Relaxed structures: P-3m1 SiTe2(0001) on F-43m ZnS(111)B

4 cells of SiTe2(0001) on 4 of ZnS(111)B, with [2-1-10] along [10-1]; the film is strained by +0.3% and +0.3% in the plane and −0.1% along its normal. The learned potential PET-MAD placed the film on the substrate, for up to three pairs of terminations. DFT then relaxed up to 6 Å on each side of the interface, with the rest of the substrate held and the rest of the film rigid, and the same atoms of each slab alone.

The interface (32 S, 8 Si, 16 Te and 32 Zn atoms), relaxed in r2SCAN+rVV10:
88
Lattice="7.595 0 0 3.7975 6.5775 0 0 0 50.4" pbc="T T F"
Zn 5.695 1.235 7.622
Zn 3.918 4.321 7.621
Zn 7.482 4.325 7.623
S 3.657 2.116 7.721
S 7.733 2.116 7.722
S 5.697 5.645 7.725
S 9.497 5.485 7.766
Zn 3.785 2.186 10.042
Zn 7.609 2.187 10.043
Zn 5.697 5.496 10.045
Zn 9.496 5.483 10.143
S 0.006 0.004 10.871
S 3.794 0.004 10.871
S 1.9 3.284 10.871
S 5.697 3.288 10.855
Zn 0 0 13.189
Zn 3.798 0 13.189
Zn 1.899 3.289 13.189
Zn 5.696 3.289 13.189
S 1.899 1.096 13.964
S 5.696 1.096 13.964
S 3.798 4.385 13.964
S 7.595 4.385 13.964
Zn 1.899 1.096 16.29
Zn 5.696 1.096 16.29
Zn 3.798 4.385 16.29
Zn 7.595 4.385 16.29
S 3.798 2.192 17.065
S 7.595 2.192 17.065
S 5.696 5.481 17.065
S 9.494 5.481 17.065
Zn 3.798 2.192 19.39
Zn 7.595 2.192 19.39
Zn 5.696 5.481 19.39
Zn 9.494 5.481 19.39
S 0 0 20.165
S 3.798 0 20.165
S 1.899 3.289 20.165
S 5.696 3.289 20.165
Zn 0 0 22.491
Zn 3.798 0 22.491
Zn 1.899 3.289 22.491
Zn 5.696 3.289 22.491
S 1.899 1.096 23.266
S 5.696 1.096 23.266
S 3.798 4.385 23.266
S 7.595 4.385 23.266
Zn 1.881 1.107 25.594
Zn 5.718 1.107 25.595
Zn 3.8 4.385 25.596
Zn 7.597 4.362 25.595
S 3.799 2.186 26.323
S 5.703 5.484 26.323
S 9.491 5.484 26.323
S 7.597 2.192 26.479
Zn 3.801 2.061 28.627
Zn 5.813 5.546 28.628
Zn 9.384 5.546 28.628
Zn 7.598 2.191 28.857
S 1.967 3.325 29.505
S 5.635 3.325 29.502
S 3.801 6.501 29.504
S 7.599 6.577 29.597
Zn 3.801 4.383 30.503
Te 1.957 1.095 32.99
Te 5.725 1.094 32.997
Te 7.639 4.408 32.99
Te 3.835 4.389 33.108
Si 3.829 2.134 34.637
Si 7.628 2.192 34.573
Si 5.78 5.511 34.631
Si 9.476 5.509 34.636
Te 1.916 3.279 36.207
Te 5.713 3.285 36.208
Te 3.82 6.565 36.208
Te 7.618 6.572 36.27
Te 1.943 1.098 39.733
Te 5.74 1.098 39.733
Te 3.841 4.387 39.733
Te 7.639 4.387 39.733
Si 3.846 2.195 41.358
Si 7.644 2.195 41.358
Si 5.745 5.483 41.358
Si 9.543 5.483 41.358
Te 1.949 3.287 42.964
Te 5.747 3.287 42.964
Te 3.848 6.576 42.964
Te 7.645 6.576 42.964

The strained slab of P-3m1 SiTe2(0001) alone (8 Si and 16 Te atoms), relaxed in r2SCAN+rVV10:
24
Lattice="7.595 0 0 3.7975 6.5775 0 0 0 23.04" pbc="T T F"
Te 1.952 1.107 6.536
Te 5.749 1.107 6.536
Te 3.851 4.396 6.536
Te 7.648 4.396 6.536
Si 3.838 2.195 8.138
Si 7.636 2.195 8.138
Si 5.737 5.484 8.138
Si 9.534 5.484 8.138
Te 1.928 3.284 9.741
Te 5.726 3.284 9.741
Te 3.827 6.573 9.741
Te 7.624 6.573 9.741
Te 1.949 1.085 13.162
Te 5.746 1.085 13.162
Te 3.847 4.374 13.162
Te 7.645 4.374 13.162
Si 3.852 2.182 14.787
Si 7.65 2.182 14.787
Si 5.751 5.471 14.787
Si 9.549 5.471 14.787
Te 1.955 3.275 16.393
Te 5.752 3.275 16.393
Te 3.854 6.563 16.393
Te 7.651 6.563 16.393

The interface (32 S, 8 Si, 16 Te and 32 Zn atoms), relaxed in r2SCAN+rVV10:
88
Lattice="7.595 0 0 3.7975 6.5775 0 0 0 51.2" pbc="T T F"
S 5.033 0.703 6.834
Zn 3.96 1.877 8.427
Zn 9.3 5.765 8.436
Zn 7.683 2.244 9.135
S 2.047 3.372 9.19
Zn 5.662 5.463 9.402
S 7.522 0.006 9.532
S 5.664 3.227 9.528
S 7.532 6.544 9.802
Zn 1.961 3.324 11.618
Zn 7.583 0.013 11.881
Zn 5.7 3.275 11.88
Zn 7.558 6.557 12.057
S 1.864 1.172 12.629
S 7.644 4.317 12.628
S 3.797 4.386 12.608
S 5.692 1.096 12.668
Zn 1.899 1.096 14.959
Zn 5.696 1.096 14.959
Zn 3.798 4.385 14.959
Zn 7.595 4.385 14.959
S 3.798 2.192 15.734
S 7.595 2.192 15.734
S 5.696 5.481 15.734
S 9.494 5.481 15.734
Zn 3.798 2.192 18.06
Zn 7.595 2.192 18.06
Zn 5.696 5.481 18.06
Zn 9.494 5.481 18.06
S 0 0 18.835
S 3.798 0 18.835
S 1.899 3.289 18.835
S 5.696 3.289 18.835
Zn 0 0 21.161
Zn 3.798 0 21.161
Zn 1.899 3.289 21.161
Zn 5.696 3.289 21.161
S 1.899 1.096 21.936
S 5.696 1.096 21.936
S 3.798 4.385 21.936
S 7.595 4.385 21.936
Zn 1.899 1.096 24.261
Zn 5.696 1.096 24.261
Zn 3.798 4.385 24.261
Zn 7.595 4.385 24.261
S 3.798 2.192 25.036
S 7.595 2.192 25.036
S 5.696 5.481 25.036
S 9.494 5.481 25.036
Zn 3.814 2.2 27.364
Zn 7.578 2.2 27.364
Zn 5.696 5.46 27.364
Zn 9.494 5.479 27.35
S 0.018 0.008 28.146
S 3.78 0.008 28.146
S 1.899 3.266 28.146
S 5.696 3.286 28.11
Zn 5.696 3.285 30.446
Zn 9.493 3.738 30.414
Zn 7.987 6.347 30.413
Zn 11 6.347 30.413
S 5.696 1.144 31.341
S 3.842 4.356 31.341
S 7.55 4.356 31.342
Te 0.021 0.003 34.637
Te 3.789 0.002 34.639
Te 1.905 3.266 34.639
Te 5.702 3.283 34.637
Si 5.687 1.089 36.23
Si 3.795 4.366 36.23
Si 7.58 4.367 36.233
Si 1.888 1.081 36.253
Te 3.777 2.171 37.848
Te 7.566 2.174 37.85
Te 5.673 5.452 37.85
Te 9.47 5.458 37.828
Te 1.892 3.273 41.334
Te 5.689 3.273 41.334
Te 3.79 6.562 41.334
Te 7.588 6.562 41.334
Si 1.897 1.081 42.959
Si 5.694 1.081 42.959
Si 3.796 4.37 42.959
Si 7.593 4.37 42.959
Te 3.797 2.173 44.565
Te 7.594 2.173 44.565
Te 5.696 5.462 44.565
Te 9.493 5.462 44.565
